Relaxed structures: Ti2In

In Ti2In, one In atom in 9 was replaced by Zn, Ag or Pb. All runs used one cell of 27 atoms, in which the atoms and the lattice relaxed.

Zn substituting for In in Ti2In (I4/mmm), 1 in 9, relaxed in r2SCAN:
{"group": "I4/mmm", "cell": {"a": 9.869, "c": 10.059}, "sites": [["In", "8h", 0.1734, 0.1734, 0.5], ["In", "8i", 0, 0.327, 0], ["Ti", "4e", 0, 0, 0.3393], ["Ti", "16m", 0.1603, 0.1603, 0.1763], ["Ti", "16n", 0, 0.3349, 0.3283], ["Zn", "2a", 0, 0, 0]]}

Zn substituting for In in Ti2In (I4/mmm), 1 in 9, relaxed in PBEsol:
{"group": "I4/mmm", "cell": {"a": 9.808, "c": 9.936}, "sites": [["In", "8h", 0.1742, 0.1742, 0.5], ["In", "8i", 0, 0.3266, 0], ["Ti", "4e", 0, 0, 0.3408], ["Ti", "16m", 0.1599, 0.1599, 0.1774], ["Ti", "16n", 0, 0.3351, 0.3281], ["Zn", "2a", 0, 0, 0]]}

Zn substituting for In in Ti2In (I4/mmm), 1 in 9, relaxed in HSE06:
{"group": "I4/mmm", "cell": {"a": 9.767, "c": 10.196}, "sites": [["In", "8h", 0.1749, 0.1749, 0.5], ["In", "8i", 0, 0.3242, 0], ["Ti", "4e", 0, 0, 0.3424], ["Ti", "16m", 0.16, 0.16, 0.1787], ["Ti", "16n", 0, 0.3358, 0.3294], ["Zn", "2a", 0, 0, 0]]}

Ag substituting for In in Ti2In (I4/mmm), 1 in 9, relaxed in r2SCAN:
{"group": "I4/mmm", "cell": {"a": 9.837, "c": 10.196}, "sites": [["Ag", "2a", 0, 0, 0], ["In", "8h", 0.1768, 0.1768, 0.5], ["In", "8i", 0, 0.3218, 0], ["Ti", "4e", 0, 0, 0.3467], ["Ti", "16m", 0.1595, 0.1595, 0.1815], ["Ti", "16n", 0, 0.3372, 0.3308]]}

Ag substituting for In in Ti2In (I4/mmm), 1 in 9, relaxed in PBEsol:
{"group": "I4/mmm", "cell": {"a": 9.781, "c": 10.056}, "sites": [["Ag", "2a", 0, 0, 0], ["In", "8h", 0.1775, 0.1775, 0.5], ["In", "8i", 0, 0.3217, 0], ["Ti", "4e", 0, 0, 0.3482], ["Ti", "16m", 0.1591, 0.1591, 0.1827], ["Ti", "16n", 0, 0.3374, 0.3306]]}

Ag substituting for In in Ti2In (I4/mmm), 1 in 9, relaxed in HSE06:
{"group": "I4/mmm", "cell": {"a": 9.738, "c": 10.324}, "sites": [["Ag", "2a", 0, 0, 0], ["In", "8h", 0.1786, 0.1786, 0.5], ["In", "8i", 0, 0.3184, 0], ["Ti", "4e", 0, 0, 0.3498], ["Ti", "16m", 0.1585, 0.1585, 0.1843], ["Ti", "16n", 0, 0.3389, 0.3324]]}

Pb substituting for In in Ti2In (I4/mmm), 1 in 9, relaxed in r2SCAN:
{"group": "I4/mmm", "cell": {"a": 10.075, "c": 9.802}, "sites": [["In", "8h", 0.164, 0.164, 0.5], ["In", "8i", 0, 0.3394, 0], ["Pb", "2a", 0, 0, 0], ["Ti", "4e", 0, 0, 0.3217], ["Ti", "16m", 0.1686, 0.1686, 0.1711], ["Ti", "16n", 0, 0.3314, 0.3237]]}

Pb substituting for In in Ti2In (I4/mmm), 1 in 9, relaxed in PBEsol:
{"group": "I4/mmm", "cell": {"a": 10.004, "c": 9.695}, "sites": [["In", "8h", 0.164, 0.164, 0.5], ["In", "8i", 0, 0.339, 0], ["Pb", "2a", 0, 0, 0], ["Ti", "4e", 0, 0, 0.3216], ["Ti", "16m", 0.1686, 0.1686, 0.1716], ["Ti", "16n", 0, 0.3315, 0.3235]]}

Pb substituting for In in Ti2In (I4/mmm), 1 in 9, relaxed in HSE06:
{"group": "I4/mmm", "cell": {"a": 10.011, "c": 9.837}, "sites": [["In", "8h", 0.1636, 0.1636, 0.5], ["In", "8i", 0, 0.3397, 0], ["Pb", "2a", 0, 0, 0], ["Ti", "4e", 0, 0, 0.3204], ["Ti", "16m", 0.1687, 0.1687, 0.1711], ["Ti", "16n", 0, 0.3314, 0.3232]]}
